Relaxed structures: P42/mnm RuO2(101) on Pm-3m YB6(110)

4 cells of RuO2(101) on 4 of YB6(110), with [1-1-1] along [1-11]; the film is strained by +1.0% and −3.9% in the plane and +1.4% along its normal. The learned potential PET-MAD placed the film on the substrate, for up to three pairs of terminations. DFT then relaxed up to 6 Å on each side of the interface, with the rest of the substrate held and the rest of the film rigid, and the same atoms of each slab alone.

The interface (96 B, 80 O, 40 Ru and 16 Y atoms), relaxed in r2SCAN+rVV10:
232
Lattice="4.0859 5.7783 0 -12.2576 5.7783 0 0 0 38.4" pbc="T T F"
B -4.859 2.886 7.423
B -3.335 2.884 7.42
B -0.773 2.886 7.423
B 0.751 2.884 7.42
B -8.945 8.664 7.423
B -7.421 8.662 7.42
B -4.859 8.664 7.423
B -3.335 8.662 7.42
Y -0.014 0.011 7.682
Y -8.186 5.79 7.682
Y -4.1 5.79 7.682
Y -0.014 5.79 7.682
B -2.054 1.973 7.961
B -6.14 3.799 7.963
B -2.054 3.799 7.963
B 2.032 3.799 7.963
B -10.226 7.751 7.961
B -6.14 7.751 7.961
B -2.054 7.751 7.961
B -6.14 9.577 7.963
B -10.224 4.886 9.222
B -6.138 4.886 9.222
B -2.052 4.886 9.222
B 2.033 4.886 9.222
B -10.223 6.667 9.223
B -6.137 6.666 9.223
B -2.051 6.667 9.223
B 2.034 6.667 9.223
Y -4.058 2.878 10.052
Y 0.028 2.878 10.052
B -11.449 5.778 10.137
B -8.996 5.777 10.136
B -7.363 5.778 10.137
B -4.91 5.777 10.136
B -3.277 5.778 10.137
B -0.824 5.777 10.136
B 0.808 5.778 10.137
B 3.262 5.777 10.136
Y -8.144 8.656 10.052
Y -4.058 8.656 10.052
B -10.219 4.901 10.97
B -6.133 4.901 10.97
B -2.048 4.901 10.97
B 2.038 4.901 10.97
B -10.22 6.654 10.97
B -6.135 6.654 10.97
B -2.049 6.654 10.97
B 2.037 6.654 10.97
B -2.043 2.019 12.117
B -6.129 3.76 12.117
B -2.043 3.76 12.117
B 2.043 3.759 12.117
B -10.215 7.797 12.117
B -6.129 7.797 12.117
B -2.043 7.797 12.117
B -6.129 9.538 12.117
Y -8.176 5.836 12.905
Y -4.119 5.768 12.895
Y -0.026 5.813 12.898
Y -8.148 11.462 12.886
B -4.902 2.909 13.006
B -3.26 2.88 13.031
B -0.815 2.885 12.987
B 0.808 2.877 12.961
B -8.994 8.667 13.018
B -7.354 8.663 13
B -4.896 8.663 12.952
B -3.275 8.683 12.958
B 2.011 3.763 13.848
B -6.115 7.809 13.849
B -2.064 7.813 13.813
B -6.103 9.532 13.822
B -2.009 2.006 13.907
B -6.154 3.776 13.871
B -2.026 3.751 13.891
B -10.246 7.789 13.866
B -2.1 6.646 14.91
B -10.186 4.902 14.955
B -2.049 4.936 15.048
B 1.957 4.896 15.027
B -6.177 4.968 15.032
B -10.285 6.598 15.024
B -6.144 6.68 15.018
B 2.078 6.626 15.133
Y 0.174 2.607 15.759
B -11.469 5.598 15.937
B -9.011 5.806 15.903
B -4.951 5.81 15.943
B 0.769 5.816 15.933
B -7.379 5.872 15.939
B -3.323 5.862 15.851
B -0.859 5.942 15.898
Y -4.107 8.82 15.883
B 3.222 5.594 15.989
B -2.143 6.862 16.617
B -6.065 10.561 16.669
Y -4.194 3.102 16.807
B 1.868 4.738 16.759
B -6.189 4.973 16.837
B -2.075 5.114 16.761
B -10.276 6.548 16.806
B -6.127 6.784 16.762
B 2.021 6.463 16.936
Y -8.181 8.637 17.232
B 1.627 3.543 18.014
B -2.255 7.93 17.959
B -6.23 3.815 18.078
B -10.357 7.621 18.079
B -5.687 9.653 18.079
B -2.402 4.598 18.225
B -5.736 7.776 18.202
B -2.238 1.624 18.332
O -3.567 2.017 18.72
O -1.3 2.384 18.95
O -9.865 4.864 19.029
O -8.428 9.876 18.951
O -5.123 6.879 19.064
O -2.207 7.071 19.069
O 0.971 3.969 19.154
O -7.522 5.711 19.212
Ru 0.517 2.062 19.788
Ru -2.684 3.743 19.793
Ru -5.866 5.113 19.787
Ru -9.013 6.558 19.767
Ru -3.704 8.117 19.833
Ru 2.494 5.164 19.901
Ru -6.825 9.216 19.874
Ru -0.592 6.402 19.966
O -0.237 0.544 20.616
O -4.139 4.747 20.61
O -6.541 3.543 20.681
O -7.714 7.764 20.698
O -1.459 4.936 20.757
O 1.105 6.117 20.773
O -10.166 7.592 20.823
O -5.127 8.948 20.756
O -3.36 7.237 21.617
O -0.688 7.456 21.6
O 0.271 3.085 21.692
O 2.765 4.36 21.689
O -8.541 5.709 21.725
O -5.852 6.036 21.699
O -6.898 10.247 21.689
O -2.361 2.853 21.769
Ru -4.136 5.614 22.426
Ru -2.065 8.512 22.442
Ru -1.082 4.13 22.49
Ru -7.268 6.997 22.471
Ru 1.005 7.037 22.498
Ru -10.259 8.515 22.491
Ru -5.175 9.888 22.488
Ru -8.176 11.388 22.473
O -4.849 4.001 23.238
O -1.367 0.886 23.305
O -7.521 3.745 23.302
O -2.418 5.222 23.301
O 0.237 5.424 23.256
O -10.971 6.879 23.266
O -8.544 8.109 23.324
O -5.923 8.292 23.263
O 1.93 3.613 24.247
O -9.314 5.024 24.245
O -4.195 6.497 24.213
O -3.178 2.143 24.261
O -0.727 3.392 24.295
O -6.865 6.278 24.279
O -1.737 7.725 24.263
O -7.884 10.629 24.295
Ru -1.454 1.777 25.062
Ru -4.518 3.221 25.059
Ru -7.582 4.666 25.062
Ru 0.59 4.666 25.059
Ru -10.647 6.111 25.059
Ru -2.475 6.111 25.062
Ru -5.539 7.555 25.059
Ru -8.604 9 25.062
O -3.177 4.47 25.839
O 1.93 5.914 25.839
O -9.306 7.359 25.839
O -4.199 8.803 25.839
O 0.267 1.408 25.868
O -5.862 4.297 25.868
O -0.754 5.742 25.868
O -6.883 8.631 25.868
O -1.507 2.648 26.826
O -7.636 5.537 26.826
O -2.529 6.981 26.826
O -8.657 9.871 26.826
O -4.167 2.472 26.855
O 0.941 3.917 26.855
O -10.295 5.362 26.855
O -5.188 6.806 26.855
Ru 0.218 2.305 27.64
Ru -5.911 5.194 27.64
Ru -0.804 6.639 27.64
Ru -6.932 9.528 27.64
Ru -2.835 3.714 27.656
Ru 2.272 5.158 27.656
Ru -8.964 6.603 27.656
Ru -3.857 8.047 27.656
O -0.49 0.658 28.404
O -6.619 3.548 28.404
O -4.176 4.814 28.437
O -1.512 4.992 28.404
O 0.931 6.258 28.437
O -10.305 7.703 28.437
O -7.641 7.881 28.404
O -5.198 9.147 28.437
O 0.165 3.198 29.389
O -5.964 6.088 29.389
O -0.857 7.532 29.389
O -6.986 10.421 29.389
O -2.493 2.947 29.456
O 2.614 4.391 29.456
O -8.622 5.836 29.456
O -3.515 7.281 29.456
Ru -1.157 4.351 30.186
Ru -4.203 5.586 30.198
Ru 3.95 5.795 30.186
Ru 0.904 7.031 30.198
Ru -7.286 7.24 30.186
Ru -10.332 8.475 30.198
Ru -2.178 8.684 30.186
Ru -5.225 9.92 30.198
O -5.018 4.075 30.906
O 0.089 5.52 30.906
O -11.147 6.964 30.906
O -6.04 8.409 30.906
O -1.55 0.884 30.989
O -7.678 3.773 30.989
O -2.571 5.218 30.989
O -8.7 8.107 30.989

The strained slab of P42/mnm RuO2(101) alone (80 O and 40 Ru atoms), relaxed in r2SCAN+rVV10:
120
Lattice="4.0859 5.7783 0 -12.2576 5.7783 0 0 0 25.6" pbc="T T F"
O -1.081 2.643 6.887
O -7.21 5.532 6.886
O -2.103 6.977 6.887
O -8.232 9.866 6.887
O -3.738 2.335 6.962
O 1.369 3.78 6.961
O -9.867 5.224 6.961
O -4.76 6.669 6.961
Ru 0.548 2.273 7.663
Ru -2.499 3.508 7.683
Ru 2.608 4.952 7.683
Ru -5.581 5.162 7.663
Ru -8.628 6.397 7.683
Ru -0.473 6.607 7.663
Ru -3.521 7.842 7.683
Ru -6.602 9.496 7.663
O -0.133 0.583 8.402
O -6.262 3.472 8.402
O -1.154 4.916 8.402
O -7.284 7.806 8.402
O -3.812 4.673 8.474
O 1.296 6.117 8.474
O -9.94 7.562 8.474
O -4.833 9.007 8.474
O 0.553 3.07 9.417
O -5.575 5.959 9.417
O -0.468 7.404 9.417
O -6.597 10.293 9.417
O -2.106 2.871 9.46
O 3.001 4.315 9.46
O -8.235 5.76 9.46
O -3.127 7.205 9.461
Ru -0.799 4.152 10.203
Ru -3.854 5.569 10.221
Ru -6.928 7.041 10.203
Ru 1.254 7.013 10.221
Ru -9.982 8.458 10.221
Ru -1.821 8.486 10.203
Ru -4.875 9.903 10.221
Ru -7.95 11.375 10.203
O -1.106 0.882 11.038
O -7.235 3.771 11.038
O -4.581 3.963 10.998
O -2.128 5.216 11.038
O 0.527 5.408 10.998
O -10.71 6.852 10.998
O -8.257 8.105 11.038
O -5.602 8.297 10.998
O -2.898 2.137 11.99
O -0.449 3.388 12.031
O 2.209 3.582 11.99
O -9.027 5.026 11.99
O -6.578 6.278 12.031
O -3.919 6.471 11.99
O -1.47 7.722 12.031
O -7.599 10.611 12.031
Ru -1.168 1.77 12.803
Ru -4.232 3.214 12.8
Ru -7.296 4.659 12.803
Ru 0.875 4.659 12.8
Ru -10.361 6.103 12.8
Ru -2.189 6.103 12.803
Ru -5.253 7.548 12.8
Ru -8.318 8.992 12.803
O 0.553 1.401 13.608
O -5.576 4.29 13.608
O -2.891 4.462 13.58
O -0.469 5.735 13.608
O 2.216 5.907 13.58
O -9.02 7.351 13.58
O -6.597 8.624 13.608
O -3.913 8.796 13.58
O -3.881 2.465 14.596
O -1.221 2.64 14.566
O 1.227 3.91 14.596
O -10.009 5.354 14.596
O -7.35 5.529 14.566
O -4.902 6.799 14.596
O -2.243 6.974 14.566
O -8.371 9.863 14.566
Ru 0.504 2.298 15.381
Ru -2.55 3.706 15.397
Ru -5.625 5.187 15.381
Ru 2.558 5.151 15.397
Ru -8.678 6.595 15.397
Ru -0.518 6.631 15.381
Ru -3.571 8.04 15.397
Ru -6.647 9.521 15.381
O -0.204 0.651 16.144
O -6.333 3.54 16.144
O -1.226 4.985 16.144
O -7.355 7.874 16.144
O -3.89 4.806 16.178
O 1.217 6.251 16.178
O -10.019 7.695 16.178
O -4.912 9.14 16.178
O 0.45 3.191 17.13
O -5.678 6.08 17.13
O -0.571 7.525 17.13
O -6.7 10.414 17.13
O -2.208 2.939 17.196
O 2.9 4.384 17.196
O -8.336 5.829 17.196
O -3.229 7.273 17.196
Ru -5.978 2.899 17.927
Ru -0.871 4.343 17.927
Ru -3.917 5.579 17.938
Ru -12.107 5.788 17.927
Ru 1.19 7.023 17.938
Ru -7 7.232 17.927
Ru -10.046 8.468 17.938
Ru -4.939 9.912 17.938
O -4.732 4.068 18.646
O 0.375 5.513 18.646
O -10.861 6.957 18.646
O -5.754 8.402 18.646
O -1.264 0.877 18.73
O -7.392 3.766 18.73
O -2.285 5.21 18.73
O -8.414 8.1 18.73

The interface (96 B, 80 O, 40 Ru and 16 Y atoms), relaxed in r2SCAN+rVV10:
232
Lattice="4.0859 5.7783 0 -12.2576 5.7783 0 0 0 38.4" pbc="T T F"
B -2.044 2.157 7.392
B -6.136 3.622 7.387
B -2.05 3.622 7.387
B 2.035 3.622 7.387
B -10.216 7.935 7.392
B -6.13 7.935 7.392
B -2.044 7.935 7.392
B -6.136 9.401 7.387
B -10.217 4.934 8.272
B -6.131 4.934 8.272
B -2.046 4.934 8.272
B 2.04 4.934 8.272
B -10.215 6.623 8.275
B -6.129 6.623 8.275
B -2.043 6.623 8.275
B 2.043 6.623 8.275
Y -4.096 2.901 8.985
Y -0.01 2.901 8.985
Y -8.182 8.68 8.985
Y -4.096 8.68 8.985
B -11.44 5.777 9.189
B -8.99 5.778 9.189
B -7.354 5.777 9.189
B -4.904 5.778 9.189
B -3.269 5.777 9.189
B -0.818 5.778 9.189
B 0.817 5.777 9.189
B 3.268 5.778 9.189
B -10.214 4.916 10.058
B -6.128 4.916 10.058
B -2.042 4.916 10.058
B 2.044 4.916 10.058
B -10.215 6.638 10.057
B -6.129 6.638 10.057
B -2.044 6.638 10.057
B 2.042 6.638 10.057
B -2.043 2.021 11.194
B -6.129 3.756 11.197
B -2.043 3.756 11.197
B 2.043 3.756 11.197
B -10.214 7.8 11.194
B -6.128 7.8 11.194
B -2.043 7.8 11.194
B -6.129 9.534 11.197
Y 0.003 0.021 11.872
Y -8.169 5.799 11.872
Y -4.083 5.799 11.872
Y 0.003 5.799 11.872
B -4.901 2.89 12.063
B -3.271 2.89 12.062
B -0.815 2.89 12.063
B 0.815 2.89 12.062
B -8.987 8.668 12.063
B -7.357 8.668 12.062
B -4.901 8.668 12.063
B -3.271 8.668 12.062
B -2.07 1.984 12.926
B -6.11 3.718 12.945
B 2.071 3.779 12.937
B -10.196 7.833 12.92
B -6.126 7.797 12.929
B -2.035 7.753 12.931
B -6.166 9.57 12.93
B -2.054 3.73 12.956
B -10.275 5.014 14.037
B -6.117 6.599 14.038
B -6.084 4.862 14.082
B -2.051 4.85 14.144
B -2.027 6.581 14.091
B 2.014 6.627 14.115
B -10.158 6.746 14.09
B 2.112 4.868 14.171
Y -0.019 2.88 14.773
B -7.349 5.699 14.861
B -8.976 5.757 14.854
Y -4.1 8.589 14.885
B -0.808 5.707 14.997
B 0.85 5.689 15.014
B -4.901 5.78 14.963
B -3.263 5.755 15.008
B 3.296 5.875 14.959
B -11.412 5.982 14.953
Y -8.104 8.755 14.999
Y -4.249 2.868 15.227
B -6.127 4.896 15.847
B -10.29 4.992 15.774
B -6.199 6.639 15.76
B 2.022 6.667 15.845
B -9.999 6.811 15.849
B -2.065 4.847 15.924
B -2.02 6.659 15.862
B 2.216 4.918 15.969
B -6.339 9.543 16.834
B -6.371 7.847 16.858
B -2.151 7.903 16.932
B -1.894 1.911 17.143
B -1.901 3.686 17.174
B -6.167 3.84 17.169
B -9.562 7.879 17.237
B 2.411 3.938 17.42
Y -8.278 5.487 17.387
B -0.467 2.765 17.488
B 1.143 2.791 17.64
Y 0.006 5.512 17.557
Y -4.199 6.005 17.629
Y -12.03 6.062 17.615
B -3.473 8.698 17.588
B -5.088 8.76 17.618
B -7.826 8.412 17.711
B -3.22 2.882 17.88
B -4.902 2.991 17.989
O -2.707 1.505 18.366
B -6.383 7.901 18.586
O 2.98 4.527 18.663
O -10.754 5.436 19.118
O -5.818 6.784 19.211
O -5.001 2.543 19.345
O 0.354 4.474 19.349
O -8.179 5.634 19.435
O -3.192 6.748 19.36
Ru -0.223 2.716 19.81
Ru -7.481 9.49 19.768
Ru -4.436 8.158 19.887
Ru -3.413 3.669 19.969
Ru 1.75 5.648 19.986
Ru -9.589 6.805 19.972
Ru -6.479 5.093 20.073
Ru -1.514 6.62 20.166
O -0.92 0.987 20.585
O 1.386 2.181 20.675
O -8.256 8.014 20.715
O -5.796 9.254 20.698
O -7.218 3.545 20.759
O -4.714 4.824 20.771
O -2.083 4.947 20.753
O 0.315 6.461 20.848
O -7.555 10.534 21.621
O -0.384 3.325 21.729
O 2.094 4.634 21.658
O -6.55 6.099 21.741
O -3.057 3.051 21.837
O -9.272 6.047 21.772
O -4.148 7.42 21.79
O -1.445 7.581 21.853
Ru 1.351 2.995 22.487
Ru -4.79 5.775 22.535
Ru 3.439 5.879 22.458
Ru -7.883 7.261 22.511
Ru -5.862 10.137 22.477
Ru -1.746 4.313 22.568
Ru 0.298 7.237 22.603
Ru -2.827 8.67 22.567
O -2.024 1.114 23.34
O 0.642 1.345 23.275
O -8.214 4.008 23.339
O -5.541 4.166 23.311
O -0.432 5.613 23.328
O -9.187 8.365 23.325
O -6.545 8.514 23.271
O -3.077 5.425 23.351
O -3.848 2.347 24.343
O 1.282 3.836 24.275
O -9.98 5.245 24.278
O -7.535 6.512 24.337
O -4.875 6.678 24.296
O -8.537 10.854 24.299
O -1.392 3.608 24.369
O -2.439 7.957 24.373
Ru -2.115 1.994 25.111
Ru -5.179 3.439 25.109
Ru -8.244 4.883 25.111
Ru -0.072 4.883 25.109
Ru -11.308 6.328 25.109
Ru -3.136 6.328 25.111
Ru -6.201 7.772 25.109
Ru -9.265 9.217 25.111
O -0.394 1.625 25.918
O -6.523 4.514 25.918
O -3.839 4.687 25.889
O -1.416 5.959 25.918
O 1.269 6.131 25.889
O -9.967 7.576 25.889
O -7.545 8.848 25.918
O -4.86 9.02 25.889
O -4.828 2.689 26.905
O -2.168 2.865 26.875
O 0.28 4.134 26.905
O 2.939 4.309 26.875
O -10.957 5.579 26.905
O -8.297 5.754 26.875
O -5.849 7.023 26.905
O -3.19 7.198 26.875
Ru -0.443 2.522 27.689
Ru -3.497 3.931 27.706
Ru -6.572 5.411 27.689
Ru 1.611 5.375 27.706
Ru -9.625 6.82 27.706
Ru -1.465 6.856 27.689
Ru -4.518 8.264 27.706
Ru -7.594 9.745 27.689
O -1.151 0.875 28.453
O 1.291 2.141 28.487
O -7.28 3.765 28.453
O -4.837 5.031 28.487
O -2.173 5.209 28.453
O 0.27 6.475 28.487
O -8.302 8.098 28.453
O -5.859 9.364 28.487
O -0.497 3.415 29.439
O -6.626 6.304 29.439
O -1.518 7.749 29.439
O -7.647 10.638 29.439
O -3.155 3.164 29.505
O 1.953 4.609 29.505
O -9.284 6.053 29.505
O -4.176 7.498 29.505
Ru 1.264 2.914 30.247
Ru -1.818 4.568 30.236
Ru -4.865 5.803 30.247
Ru 3.289 6.012 30.236
Ru 0.243 7.248 30.247
Ru -7.947 7.457 30.236
Ru -2.84 8.901 30.236
Ru -5.886 10.137 30.247
O -2.211 1.101 31.039
O 0.449 1.403 30.955
O -8.34 3.99 31.039
O -5.68 4.292 30.955
O -3.232 5.435 31.039
O -0.572 5.737 30.955
O -9.361 8.324 31.039
O -6.701 8.626 30.955
